Relaxed point defects in Cu2GaInS4 (I-4)

Each is one defect in a periodic cell, named by the atoms that it adds and removes. Nearby atoms may have rearranged, and its site needn't be the most stable one. Unless it was free, the lattice is the bulk crystal's, which may come from another functional.

S in place of one Cu atom (Cu11Ga6In6S25, charge +1), loosely relaxed in r2SCAN:
48
Lattice="2.7082 -8.1245 -5.4199 2.7082 8.1245 -5.4199 8.1245 -2.7082 5.4199" pbc="T T T"
S 4.789 2.195 -8.285
Cu 5.412 -2.72 -8.145
Ga 8.206 -0.062 -8.1
S 6.844 -1.441 -6.863
S 4.003 -3.982 -6.828
S 3.76 1.263 -6.749
In 5.438 -5.395 -5.379
Cu 2.737 -2.671 -5.433
Cu 8.106 -2.714 -5.437
In 10.848 -0.02 -5.393
In 5.559 -0.021 -5.332
S 4.106 -7.051 -4.089
S 6.872 -3.964 -3.98
S 12.244 -4 -4.007
S 4.041 -1.414 -3.998
S 9.372 -1.444 -4.007
S 6.891 1.526 -4.003
S 4.026 4.014 -4.016
Ga 10.683 -2.862 -2.794
Cu 8.075 -5.462 -2.71
Ga 5.496 -2.65 -2.67
Cu 2.774 0.029 -2.726
Cu 8.156 0.066 -2.748
Ga 5.417 2.74 -2.704
S 9.597 -9.545 -1.392
S 6.683 -6.728 -1.399
S 9.481 -4.199 -1.4
S 4.283 -4.047 -1.421
S 1.338 -1.263 -1.444
S 6.76 -1.189 -1.436
S 4.167 1.311 -1.412
S 9.587 1.321 -1.444
S 6.694 4.15 -1.415
Cu 5.486 -5.347 -0.012
In 2.796 -2.71 -0.036
In 8.117 -2.66 0.014
Cu 5.439 0.007 -0.013
Cu 10.802 0.074 0.04
In 8.096 2.68 -0.004
Cu 10.852 5.334 -0.046
S 9.446 -6.481 1.341
S 6.682 -4.071 1.444
S 4.198 -1.273 1.42
S 9.583 -1.25 1.439
S 6.698 1.256 1.447
Ga 8.14 0.011 2.732
Ga 8.09 -5.294 2.751
Cu 5.427 -2.668 2.752

S in place of one Ga atom (Cu12Ga5In6S25, charge +1), loosely relaxed in r2SCAN:
48
Lattice="2.7082 -8.1245 -5.4199 2.7082 8.1245 -5.4199 8.1245 -2.7082 5.4199" pbc="T T T"
Cu 5.37 -2.655 -8.105
Cu 5.417 2.697 -8.11
S 3.945 -3.979 -6.851
S 6.883 -1.452 -6.862
S 4.009 1.419 -6.808
Cu 2.705 -2.697 -5.405
Cu 8.188 -2.717 -5.385
In 5.502 0.006 -5.408
In 5.414 5.357 -5.376
In 5.346 -5.335 -5.349
S 7.091 1.322 -4.103
S 3.979 -6.864 -3.988
S 12.281 -3.953 -3.997
S 6.848 -3.948 -3.976
S 9.454 -1.457 -3.97
S 4.005 -1.424 -4.008
S 3.809 3.979 -3.959
Ga 5.421 -8.128 -2.709
Cu 8.147 -5.404 -2.735
Ga 5.398 -2.69 -2.7
Ga 10.872 -2.714 -2.683
Cu 2.646 -0.057 -2.732
Cu 8.162 -0.056 -2.714
S 5.107 2.54 -2.748
Ga 10.839 2.699 -2.711
S 6.735 -6.703 -1.466
S 9.575 -9.544 -1.434
S 4.155 -4.147 -1.418
S 9.575 -4.14 -1.431
S 1.273 -1.32 -1.385
S 6.689 -1.279 -1.423
S 4.019 1.259 -1.434
S 9.56 1.285 -1.43
S 6.775 4.291 -1.357
In 8.137 -8.126 0.009
Cu 5.484 -5.434 -0.044
In 8.133 -2.722 -0.014
Cu 5.398 0.023 -0.039
Cu 10.813 0.007 -0.014
In 8.125 2.76 -0.029
S 9.565 -6.687 1.434
S 6.72 -4.146 1.416
S 9.53 -1.275 1.428
S 4.133 -1.249 1.387
S 6.695 1.286 1.382
Cu 5.421 -2.697 2.716
Ga 8.1 0.011 2.691
Cu 8.128 -2.69 5.403

S in place of one In atom (Cu12Ga6In5S25, charge +1), loosely relaxed in r2SCAN:
48
Lattice="2.7082 -8.1245 -5.4199 2.7082 8.1245 -5.4199 8.1245 -2.7082 5.4199" pbc="T T T"
Cu 5.468 -2.705 -8.143
Ga 8.123 -0.03 -8.126
Cu 5.37 2.681 -8.14
S 6.919 -1.508 -6.933
S 3.952 1.508 -6.897
S 4 -3.974 -6.838
Cu 8.149 -2.693 -5.5
In 5.418 -5.412 -5.394
Cu 2.774 -2.63 -5.387
Cu 8.051 2.604 -5.399
S 5.362 -0.106 -5.047
S 3.961 3.947 -4.057
S 4.004 -6.871 -4.008
S 6.892 -3.974 -4.008
S 12.268 -3.968 -4
S 9.401 -1.44 -4.029
S 6.747 1.338 -3.996
S 4.052 -1.363 -3.92
Cu 8.095 0.004 -2.756
Cu 8.145 -5.407 -2.683
Ga 5.516 -2.76 -2.654
Ga 10.863 -2.66 -2.708
Cu 2.687 0.028 -2.71
Ga 5.348 2.724 -2.706
Ga 10.82 2.698 -2.72
S 9.509 1.286 -1.463
S 6.705 4.102 -1.481
S 9.569 -9.555 -1.434
S 6.691 -6.704 -1.429
S 4.147 -4.144 -1.447
S 9.586 -4.11 -1.419
S 1.27 -1.292 -1.448
S 6.716 -1.285 -1.397
S 4.138 1.28 -1.413
Cu 10.791 -0.032 -0.099
In 8.143 -8.121 -0.005
In 2.72 -2.703 0.004
In 8.125 -2.743 0.033
Cu 0.011 -0.007 -0.01
Cu 5.426 0.002 -0.004
In 8.113 2.722 0.018
S 9.593 -6.639 1.406
S 6.646 -4.207 1.405
S 4.162 -1.27 1.405
S 9.535 -1.253 1.419
S 6.693 1.273 1.433
Cu 5.432 -2.703 2.688
Ga 8.123 0.017 2.724

Cu in place of one S atom (Cu13Ga6In6S23, charge +1), relaxed in r2SCAN:
48
Lattice="2.7082 -8.1245 -5.4199 2.7082 8.1245 -5.4199 8.1245 -2.7082 5.4199" pbc="T T T"
Cu 5.478 -2.777 -8.049
Cu 5.253 2.996 -7.985
S 4.095 1.404 -6.916
S 4.035 -4.05 -6.795
S 6.913 -1.431 -6.829
Cu 2.762 -2.681 -5.499
Cu 2.797 2.715 -5.476
Cu 8.106 -2.818 -5.368
In 5.484 -0.02 -5.372
In 10.8 0.004 -5.444
Cu 8.127 2.686 -5.414
In 5.431 5.435 -5.383
In 5.131 -5.685 -5.145
S 6.744 -4.041 -4.02
S 12.379 -3.936 -3.958
S 9.399 -1.452 -4.016
S 3.989 -1.428 -4.009
S 6.836 1.472 -3.956
S 4.014 3.971 -3.994
Cu 3.447 -7.151 -3.743
Cu 8.143 -5.38 -2.757
Ga 5.439 -8.089 -2.729
Ga 5.44 -2.682 -2.728
Ga 10.838 -2.689 -2.736
Cu 8.143 0.016 -2.727
Cu 2.777 0.066 -2.718
Ga 5.382 2.707 -2.628
S 9.562 -9.479 -1.492
S 6.704 -6.656 -1.45
S 9.592 -4.115 -1.467
S 1.324 -1.279 -1.483
S 9.619 1.278 -1.468
S 4.173 -4.103 -1.41
S 6.701 -1.255 -1.442
S 6.73 4.15 -1.42
S 4.09 1.321 -1.334
Cu 10.591 5.223 -0.288
In 8.153 -2.677 -0.034
Cu 5.438 0.035 -0.012
In 8.202 2.718 -0.03
S 9.553 -6.636 1.334
S 6.708 -4.122 1.384
S 9.611 -1.251 1.371
S 4.175 -1.235 1.416
S 6.758 1.31 1.395
Ga 8.126 -5.389 2.663
Cu 5.432 -2.701 2.677
Ga 8.207 0.054 2.655

Cu in place of one S atom (Cu13Ga6In6S23, charge -1), loosely relaxed in r2SCAN:
48
Lattice="2.7082 -8.1245 -5.4199 2.7082 8.1245 -5.4199 8.1245 -2.7082 5.4199" pbc="T T T"
Cu 6.062 0.845 -9.224
Cu 5.592 -2.669 -8.039
Ga 7.878 0.083 -8.005
Cu 5.277 2.932 -7.953
S 4.015 -3.92 -6.961
S 4.073 1.433 -6.779
S 6.985 -1.599 -6.575
Cu 2.759 -2.72 -5.487
In 10.81 -0.032 -5.451
In 5.513 -0.081 -5.372
Cu 8.153 2.673 -5.411
Cu 2.773 2.76 -5.42
In 4.831 -5.753 -5.273
Cu 8.168 -2.989 -5.236
S 6.677 -4.187 -4.016
S 3.988 -1.464 -3.993
S 9.456 -1.507 -3.975
S 6.855 1.457 -3.96
S 4.053 4.009 -3.989
S 12.606 -3.724 -3.904
Ga 5.461 -2.766 -2.761
Cu 8.14 -5.428 -2.739
Ga 10.924 -2.664 -2.669
Cu 8.163 -0.008 -2.724
Cu 2.785 0.073 -2.744
Ga 5.412 2.701 -2.625
S 9.482 -9.449 -1.639
S 9.603 -4.121 -1.478
S 1.321 -1.289 -1.516
S 6.681 -1.282 -1.458
S 9.626 1.291 -1.465
S 6.735 -6.697 -1.397
S 4.169 -4.112 -1.383
S 4.087 1.356 -1.379
S 6.765 4.15 -1.431
In 8.155 -2.682 -0.054
Cu 5.423 0.063 -0.04
In 8.335 2.861 0.015
In 2.769 -2.629 0.051
S 6.768 1.376 1.302
S 9.576 -6.69 1.355
S 6.724 -4.123 1.382
S 9.578 -1.238 1.372
S 4.095 -1.127 1.426
Ga 8.15 -5.415 2.639
Cu 5.319 -2.679 2.567
Ga 8.163 0.129 2.609
Cu 7.897 -2.792 4.98

Cu in place of one S atom (Cu13Ga6In6S23, charge -3), loosely relaxed in r2SCAN:
48
Lattice="2.7082 -8.1245 -5.4199 2.7082 8.1245 -5.4199 8.1245 -2.7082 5.4199" pbc="T T T"
S 5.005 -0.736 -9.334
Cu 5.612 -2.623 -8.105
Ga 7.988 0.251 -7.889
Cu 5.192 2.918 -7.746
S 3.998 -3.913 -7.038
S 3.897 1.323 -6.849
S 7.006 -1.534 -6.597
In 5.447 -0.035 -5.487
In 4.897 -5.788 -5.413
Cu 8.162 2.69 -5.361
In 10.905 -0.109 -5.349
Cu 8.151 -2.941 -5.246
S 4.014 -1.499 -4.052
S 3.992 3.96 -4.058
S 6.697 -4.205 -4.035
S 6.831 1.415 -3.999
S 9.457 -1.51 -3.937
Cu 3.57 -7.043 -3.695
Ga 10.977 -3.053 -3.036
Ga 5.447 -2.806 -2.794
Cu 2.782 0.043 -2.846
Cu 7.986 5.447 -2.808
Cu 8.147 -5.48 -2.74
Cu 8.191 0.038 -2.676
Ga 5.395 2.701 -2.707
Ga 10.78 2.693 -2.689
S 1.369 -1.297 -1.579
S 9.58 -4.177 -1.46
S 6.685 -1.338 -1.497
S 4.099 1.305 -1.471
S 6.657 4.125 -1.497
S 4.169 -4.098 -1.331
S 9.47 1.434 -1.341
S 6.858 -6.683 -1.232
Cu 10.856 -5.503 -0.056
In 8.165 -2.731 -0.068
Cu 5.316 -0.108 -0.133
Cu 10.812 0.034 -0.115
In 2.699 -2.613 0.069
In 8.072 3.091 0.421
S 6.574 1.168 1.289
S 6.714 -4.095 1.429
S 9.533 -1.238 1.35
S 9.581 -6.704 1.467
S 4.02 -1.144 1.455
Ga 8.075 0.109 2.579
S 6.793 -1.383 3.816
Cu 8.335 -2.46 4.988

Cu in place of one Ga atom (Cu13Ga5In6S24, charge -2), loosely relaxed in r2SCAN:
48
Lattice="2.7082 -8.1245 -5.4199 2.7082 8.1245 -5.4199 8.1245 -2.7082 5.4199" pbc="T T T"
Cu 5.44 -2.724 -8.16
Ga 8.119 -0.027 -8.136
Cu 5.413 2.71 -8.114
S 4 -3.994 -6.827
S 6.844 -1.428 -6.844
S 3.975 1.426 -6.821
In 5.484 -5.49 -5.468
Cu 2.712 -2.717 -5.421
Cu 8.142 -2.714 -5.431
In 10.824 -0.015 -5.42
In 5.495 0.058 -5.364
Cu 2.706 2.749 -5.411
Cu 8.118 2.674 -5.423
In 5.337 5.356 -5.352
Cu 2.716 8.114 -5.42
S 3.989 -6.854 -3.985
S 6.829 -3.972 -4.001
S 12.261 -3.981 -3.988
S 3.993 -1.432 -4.017
S 9.416 -1.445 -3.979
S 6.859 1.458 -3.986
S 3.976 3.955 -3.981
Cu 8.137 -5.414 -2.732
Ga 5.394 -2.709 -2.718
Ga 10.862 -2.702 -2.707
Cu 2.718 0.005 -2.679
Cu 8.109 0.012 -2.75
Cu 5.419 2.705 -2.704
Ga 10.806 2.705 -2.698
Cu 8.116 5.408 -2.665
S 9.585 -9.533 -1.43
S 6.703 -6.709 -1.448
S 4.137 -4.122 -1.414
S 9.567 -4.131 -1.43
S 1.269 -1.298 -1.438
S 6.688 -1.292 -1.432
S 4.165 1.258 -1.448
S 9.534 1.288 -1.428
S 6.668 4.152 -1.437
In 8.067 2.781 -0.056
In 8.118 -2.706 0.006
Cu 5.384 -0.006 -0.013
S 9.538 -6.686 1.424
S 6.688 -4.149 1.414
S 4.129 -1.289 1.424
S 9.554 -1.271 1.418
S 6.714 1.259 1.403
Ga 8.15 0.029 2.704

Cu in place of one Ga atom (Cu13Ga5In6S24, charge -1, atomic moments summing to 0.9 μB), relaxed in r2SCAN:
48
Lattice="2.7082 -8.1245 -5.4199 2.7082 8.1245 -5.4199 8.1245 -2.7082 5.4199" pbc="T T T"
Cu 5.443 -2.739 -8.166
Ga 8.114 -0.019 -8.137
Cu 5.414 2.713 -8.117
S 4.002 -3.996 -6.828
S 6.842 -1.434 -6.841
S 3.977 1.427 -6.828
In 5.467 -5.487 -5.445
Cu 2.714 -2.715 -5.424
Cu 8.145 -2.712 -5.436
In 5.465 0.048 -5.37
Cu 8.124 2.673 -5.432
In 5.361 5.366 -5.373
Cu 2.712 8.114 -5.423
S 3.98 -6.859 -3.983
S 6.831 -3.972 -4
S 12.268 -3.983 -3.983
S 3.985 -1.434 -4.01
S 9.411 -1.439 -3.99
S 6.852 1.483 -3.997
S 3.981 3.928 -3.989
Cu 8.103 0.025 -2.757
Cu 8.136 -5.413 -2.731
Ga 5.398 -2.704 -2.718
Ga 10.854 -2.707 -2.697
Cu 2.72 0.011 -2.673
Cu 5.425 2.708 -2.686
Ga 10.818 2.71 -2.704
Cu 8.123 5.403 -2.68
S 9.581 -9.54 -1.432
S 6.699 -6.707 -1.448
S 4.146 -4.127 -1.421
S 9.563 -4.135 -1.431
S 1.269 -1.299 -1.431
S 6.684 -1.279 -1.435
S 4.149 1.265 -1.431
S 9.535 1.286 -1.43
S 6.689 4.154 -1.426
In 8.129 -8.13 -0.01
In 8.12 -2.702 0
Cu 5.384 -0.005 -0.009
Cu 10.828 0.038 -0.002
In 8.077 2.764 -0.029
S 9.543 -6.684 1.425
S 6.695 -4.148 1.413
S 4.121 -1.287 1.429
S 9.551 -1.275 1.421
S 6.71 1.257 1.411
Ga 8.146 0.021 2.71

Cu in place of one In atom (Cu13Ga6In5S24, charge -2), relaxed in r2SCAN:
48
Lattice="2.7082 -8.1245 -5.4199 2.7082 8.1245 -5.4199 8.1245 -2.7082 5.4199" pbc="T T T"
Cu 5.473 -2.672 -8.079
Ga 8.048 -0.057 -8.051
Cu 5.385 2.667 -8.08
S 3.986 -3.992 -6.836
S 6.765 -1.337 -6.744
S 4.079 1.337 -6.746
Cu 8.086 -2.684 -5.466
Cu 2.747 2.664 -5.46
In 5.443 -5.423 -5.412
Cu 2.757 -2.672 -5.375
Cu 5.42 0.001 -5.419
In 10.805 0.003 -5.394
Cu 8.069 2.662 -5.401
In 5.417 5.386 -5.411
Cu 2.711 8.115 -5.417
S 4.086 -1.346 -4.097
S 6.752 1.344 -4.096
S 3.998 -6.855 -3.995
S 6.843 -3.967 -3.988
S 12.262 -3.984 -3.982
S 9.413 -1.468 -3.986
S 3.984 3.964 -3.984
Ga 5.353 -2.637 -2.78
Cu 2.75 -0.048 -2.763
Cu 8.088 0.032 -2.768
Ga 5.474 2.633 -2.787
Cu 8.128 -5.414 -2.711
Ga 10.833 2.701 -2.707
Cu 8.117 5.407 -2.713
Ga 10.906 -2.643 -2.634
S 9.554 -9.544 -1.423
S 6.687 -6.703 -1.432
S 4.155 -4.121 -1.442
S 9.579 -4.141 -1.429
S 1.283 -1.288 -1.433
S 6.694 -1.289 -1.431
S 4.146 1.275 -1.436
S 9.559 1.271 -1.433
S 6.673 4.119 -1.435
In 8.125 -2.723 -0.016
Cu 5.411 -0.015 -0.003
In 8.134 2.728 -0.008
S 9.559 -6.685 1.428
S 6.692 -4.169 1.412
S 4.111 -1.264 1.435
S 9.548 -1.276 1.421
S 6.711 1.26 1.417
Ga 8.142 -0.001 2.717

Cu in place of one In atom (Cu13Ga6In5S24, charge -1, atomic moments summing to 0.9 μB), relaxed in r2SCAN:
48
Lattice="2.7082 -8.1245 -5.4199 2.7082 8.1245 -5.4199 8.1245 -2.7082 5.4199" pbc="T T T"
Cu 5.477 -2.671 -8.077
Ga 8.057 -0.027 -8.069
Cu 5.386 2.673 -8.083
S 3.986 -3.992 -6.835
S 4.092 1.329 -6.762
S 6.748 -1.323 -6.747
Cu 8.073 -2.675 -5.473
Cu 2.768 2.66 -5.468
In 5.437 -5.422 -5.41
Cu 2.759 -2.672 -5.374
Cu 5.416 0.009 -5.41
In 10.819 0.003 -5.411
Cu 8.076 2.667 -5.402
In 5.419 5.397 -5.412
S 4.083 -1.356 -4.092
S 6.764 1.351 -4.087
S 3.986 -6.853 -3.998
S 6.839 -3.964 -3.99
S 12.267 -3.988 -3.994
S 9.421 -1.462 -3.987
S 3.98 3.968 -3.979
Ga 5.363 -2.642 -2.762
Cu 2.751 -0.044 -2.757
Cu 8.093 0.026 -2.76
Ga 5.461 2.631 -2.773
Cu 8.129 -5.415 -2.715
Cu 8.117 5.403 -2.711
Ga 10.895 -2.673 -2.649
S 9.561 -9.548 -1.432
S 6.684 -6.698 -1.428
S 4.152 -4.118 -1.434
S 9.575 -4.144 -1.429
S 1.282 -1.292 -1.435
S 6.687 -1.282 -1.423
S 4.145 1.27 -1.432
S 9.567 1.26 -1.432
S 6.663 4.126 -1.432
In 8.116 -2.728 -0.014
Cu 0.004 -0.008 -0.005
Cu 5.404 -0.019 0.008
In 8.126 2.718 -0.002
S 9.566 -6.691 1.425
S 6.69 -4.171 1.422
S 9.552 -1.279 1.412
S 6.706 1.258 1.417
S 4.103 -1.267 1.451
Ga 8.135 -5.426 2.705
Ga 8.142 0.001 2.713

Ga in place of one S atom (Cu12Ga7In6S23, charge +1), relaxed in r2SCAN:
48
Lattice="2.7082 -8.1245 -5.4199 2.7082 8.1245 -5.4199 8.1245 -2.7082 5.4199" pbc="T T T"
Cu 5.528 -2.662 -8.145
Ga 8.007 -0.123 -7.958
Cu 5.185 2.924 -7.928
S 3.961 -3.873 -7.001
S 4.051 1.365 -6.815
S 6.901 -1.621 -6.638
In 5.169 -5.413 -5.488
Cu 2.735 -2.702 -5.471
In 10.798 0 -5.413
Cu 2.781 2.723 -5.436
Cu 8.152 2.677 -5.422
Cu 8.208 -2.902 -5.278
In 5.493 -0.074 -5.333
S 6.769 -4.098 -3.992
S 12.374 -3.914 -3.996
S 3.969 -1.465 -3.988
S 9.427 -1.471 -3.971
S 6.869 1.45 -3.971
S 4.044 3.991 -4.006
Ga 3.722 -6.932 -3.859
Cu 8.126 -5.434 -2.704
Ga 5.438 -2.734 -2.746
Ga 10.854 -2.712 -2.703
Cu 8.142 -0.004 -2.704
Cu 2.77 0.053 -2.726
Ga 5.434 2.713 -2.676
S 9.543 -9.452 -1.52
S 9.561 -4.134 -1.461
S 9.631 1.28 -1.456
S 6.685 -6.723 -1.43
S 4.156 -4.151 -1.421
S 6.663 -1.277 -1.444
S 1.321 -1.242 -1.442
S 4.124 1.339 -1.408
S 6.762 4.142 -1.427
Cu 10.614 5.327 -0.248
In 2.757 -2.675 0.031
In 8.141 -2.676 -0.04
Cu 5.392 0.013 -0.034
In 8.199 2.705 -0.026
S 6.7 1.312 1.345
S 9.558 -6.643 1.373
S 6.71 -4.123 1.388
S 9.586 -1.253 1.377
S 4.123 -1.202 1.444
Cu 5.414 -2.684 2.647
Ga 8.154 0.077 2.601
Ga 8.135 -5.364 2.69

Ga in place of one S atom (Cu12Ga7In6S23, charge +3), relaxed in r2SCAN:
48
Lattice="2.7082 -8.1245 -5.4199 2.7082 8.1245 -5.4199 8.1245 -2.7082 5.4199" pbc="T T T"
Cu 5.464 -2.749 -8.105
Ga 8.233 -0.163 -7.989
Cu 5.183 2.948 -7.945
S 3.955 -3.938 -6.864
S 4.05 1.369 -6.864
S 6.889 -1.529 -6.767
In 5.421 -5.356 -5.504
Cu 2.77 2.707 -5.462
In 10.809 0.021 -5.395
In 5.41 5.422 -5.392
Cu 8.163 -2.85 -5.323
In 5.477 -0.04 -5.335
S 6.801 -4.024 -3.954
S 12.334 -3.976 -3.966
S 3.968 -1.441 -4.001
S 9.405 -1.448 -3.993
S 6.884 1.45 -3.987
S 4.01 3.96 -4
Ga 3.519 -6.956 -3.826
Cu 8.152 -5.424 -2.721
Ga 5.395 -2.683 -2.71
Ga 10.814 -2.72 -2.722
Cu 2.753 0.043 -2.73
Cu 8.139 0.006 -2.71
Ga 5.447 2.712 -2.71
S 9.551 -9.472 -1.474
S 9.615 1.272 -1.464
S 6.691 -6.688 -1.45
S 4.147 -4.14 -1.418
S 9.557 -4.128 -1.45
S 6.679 -1.264 -1.448
S 1.308 -1.24 -1.442
S 4.153 1.286 -1.424
S 6.731 4.145 -1.432
Cu 10.585 5.275 -0.214
Cu 5.443 -5.435 -0.01
Cu 10.836 -5.372 -0.048
In 8.139 -2.665 -0.031
Cu 5.429 0.021 -0.025
In 8.168 2.676 -0.043
S 9.556 -6.614 1.374
S 6.699 -4.118 1.381
S 9.598 -1.253 1.385
S 4.185 -1.248 1.397
S 6.719 1.293 1.391
Ga 8.177 0.042 2.632
Ga 8.109 -5.36 2.698
Cu 5.439 -2.705 2.682

Ga in place of one S atom (Cu12Ga7In6S23, charge -1), loosely relaxed in r2SCAN:
48
Lattice="2.7082 -8.1245 -5.4199 2.7082 8.1245 -5.4199 8.1245 -2.7082 5.4199" pbc="T T T"
Cu 5.52 -2.678 -8.099
Cu 5.102 2.892 -7.879
S 4.047 -3.95 -6.909
S 6.956 -1.499 -6.771
S 3.934 1.366 -6.711
Cu 2.794 -2.726 -5.456
Cu 8.201 -2.774 -5.387
In 5.515 -0.086 -5.414
Cu 2.691 2.749 -5.378
In 5.326 -5.614 -5.317
S 6.892 -4.005 -4.007
S 12.257 -4.035 -3.996
S 4.023 -1.459 -3.984
S 9.467 -1.449 -3.981
S 6.896 1.445 -4.028
S 4.037 3.993 -4.017
Ga 3.488 -6.857 -3.931
Ga 5.322 -7.965 -2.755
Ga 5.479 -2.76 -2.764
Cu 8.143 -5.42 -2.704
Ga 10.863 -2.724 -2.698
Cu 2.766 0.021 -2.711
Cu 8.146 -0.006 -2.726
Ga 5.455 2.697 -2.736
S 9.486 -9.488 -1.55
S 4.151 -4.169 -1.461
S 4.224 1.295 -1.478
S 6.737 4.128 -1.455
S 6.773 -6.697 -1.385
S 9.6 -4.151 -1.427
S 6.708 -1.303 -1.447
S 1.273 -1.211 -1.407
S 9.586 1.298 -1.443
Cu 10.51 5.306 -0.201
In 8.176 -8.105 0.035
Cu 5.455 -5.425 -0.037
In 2.753 -2.677 -0.004
In 8.17 -2.694 -0.024
Cu 5.418 -0.024 -0.036
In 8.092 2.665 -0.003
S 9.548 -6.575 1.442
S 6.702 -4.114 1.386
S 9.564 -1.264 1.436
S 4.126 -1.241 1.398
S 6.687 1.244 1.404
Cu 5.374 -2.706 2.618
Ga 8.103 -5.334 2.718
Ga 8.174 0.07 2.71

Ga in place of one S atom (Cu12Ga7In6S23, charge -3), relaxed in r2SCAN:
48
Lattice="2.7082 -8.1245 -5.4199 2.7082 8.1245 -5.4199 8.1245 -2.7082 5.4199" pbc="T T T"
Cu 5.485 -2.679 -8.133
Cu 5.289 2.851 -7.981
S 4.018 -3.955 -6.915
S 6.933 -1.512 -6.795
S 3.897 1.424 -6.736
In 5.492 -0.045 -5.504
Cu 8.186 -2.755 -5.39
Cu 2.775 -2.728 -5.443
In 5.217 -5.631 -5.205
S 6.878 1.443 -4.055
S 6.9 -3.972 -3.977
S 12.247 -4.018 -4.049
S 4.04 -1.436 -4.01
S 9.476 -1.44 -3.998
S 4.046 4.012 -4.043
Ga 3.503 -6.908 -3.878
Ga 5.334 -7.98 -2.879
Ga 5.424 2.685 -2.75
Cu 8.117 -5.425 -2.673
Ga 5.459 -2.753 -2.742
Ga 10.879 -2.713 -2.714
Cu 2.768 0.026 -2.72
Cu 8.148 0.006 -2.746
Cu 8.137 5.366 -2.693
S 9.553 -9.584 -1.475
S 1.273 -1.266 -1.499
S 6.714 -1.276 -1.453
S 4.183 1.324 -1.465
S 9.551 1.322 -1.451
S 6.745 -6.723 -1.373
S 4.121 -4.075 -1.405
S 9.595 -4.131 -1.424
S 6.714 4.096 -1.435
Cu 5.431 -5.41 -0.068
Cu 5.377 -0.031 -0.069
Cu 10.774 5.297 -0.132
In 8.214 -8.106 -0.002
In 8.15 -2.686 -0.018
In 2.771 -2.545 0.032
Cu 10.783 0.076 0.033
In 8.059 2.641 0.064
S 9.557 -6.611 1.442
S 6.674 -4.12 1.361
S 9.54 -1.249 1.441
S 6.632 1.194 1.445
S 4.238 -1.263 1.494
Ga 8.113 -5.369 2.657
Ga 8.132 0.031 2.761

Ga in place of one S atom (Cu12Ga7In6S23, charge +2, atomic moments summing to 0.8 μB), relaxed in r2SCAN:
48
Lattice="2.7082 -8.1245 -5.4199 2.7082 8.1245 -5.4199 8.1245 -2.7082 5.4199" pbc="T T T"
Cu 5.498 -2.702 -8.123
Ga 8.103 -0.151 -7.979
Cu 5.193 2.926 -7.957
S 3.959 -3.904 -6.942
S 4.06 1.37 -6.845
S 6.903 -1.602 -6.683
In 5.252 -5.404 -5.473
Cu 2.78 2.713 -5.456
In 10.804 0.014 -5.411
Cu 8.191 -2.896 -5.288
In 5.489 -0.061 -5.335
S 6.767 -4.057 -3.973
S 12.357 -3.941 -3.982
S 3.966 -1.451 -3.995
S 9.42 -1.457 -3.98
S 6.871 1.454 -3.976
S 4.026 3.977 -4.004
Ga 3.668 -6.957 -3.842
Cu 8.129 -5.426 -2.716
Ga 5.41 -2.701 -2.72
Ga 10.839 -2.712 -2.709
Cu 8.139 0.003 -2.71
Cu 2.767 0.052 -2.726
Ga 5.431 2.711 -2.684
S 9.551 -9.455 -1.497
S 9.559 -4.129 -1.46
S 9.626 1.275 -1.464
S 6.682 -6.709 -1.441
S 4.147 -4.148 -1.423
S 6.667 -1.263 -1.446
S 1.314 -1.237 -1.441
S 4.128 1.319 -1.403
S 6.751 4.147 -1.436
Cu 10.602 5.308 -0.225
Cu 10.849 -5.391 -0.052
Cu 5.438 -5.441 -0.007
In 2.734 -2.685 0.028
In 8.139 -2.665 -0.041
Cu 5.408 0.021 -0.025
In 8.188 2.689 -0.036
S 9.552 -6.626 1.37
S 6.707 -4.121 1.377
S 9.596 -1.253 1.378
S 4.156 -1.228 1.428
S 6.707 1.308 1.37
Ga 8.168 0.063 2.61
Ga 8.122 -5.359 2.692
Cu 5.439 -2.694 2.666

Ga in place of one S atom (Cu12Ga7In6S23, charge -2, atomic moments summing to 0.6 μB), loosely relaxed in r2SCAN:
48
Lattice="2.7082 -8.1245 -5.4199 2.7082 8.1245 -5.4199 8.1245 -2.7082 5.4199" pbc="T T T"
Cu 5.491 -2.671 -8.117
Cu 5.212 2.853 -7.943
S 4.026 -3.953 -6.914
S 6.938 -1.503 -6.784
S 3.917 1.401 -6.721
In 5.497 -0.061 -5.46
Cu 8.193 -2.758 -5.39
Cu 2.783 -2.725 -5.447
In 5.285 -5.614 -5.264
S 6.904 -3.98 -3.987
S 12.234 -4.03 -4.023
S 4.033 -1.448 -3.993
S 9.474 -1.439 -3.988
S 6.888 1.445 -4.045
S 4.039 4.005 -4.025
Ga 3.513 -6.884 -3.922
Ga 5.327 -7.977 -2.817
Cu 8.099 5.388 -2.755
Cu 8.129 -5.422 -2.685
Ga 5.473 -2.753 -2.749
Ga 10.872 -2.713 -2.701
Cu 2.766 0.022 -2.715
Cu 8.149 0.004 -2.736
Ga 5.444 2.692 -2.746
S 9.504 -9.537 -1.52
S 4.208 1.309 -1.478
S 6.763 -6.716 -1.375
S 4.143 -4.115 -1.424
S 9.597 -4.14 -1.424
S 6.716 -1.287 -1.449
S 1.272 -1.242 -1.446
S 9.571 1.307 -1.441
S 6.721 4.112 -1.444
Cu 10.636 5.309 -0.165
Cu 5.398 -0.028 -0.053
In 8.202 -8.106 0.024
Cu 5.45 -5.414 -0.049
In 8.159 -2.692 -0.019
In 2.753 -2.632 0.005
Cu 10.799 0.056 0.046
In 8.074 2.656 0.024
S 9.555 -6.591 1.446
S 6.697 -4.12 1.383
S 4.17 -1.265 1.426
S 9.549 -1.258 1.443
S 6.659 1.224 1.419
Ga 8.113 -5.358 2.694
Ga 8.145 0.049 2.736
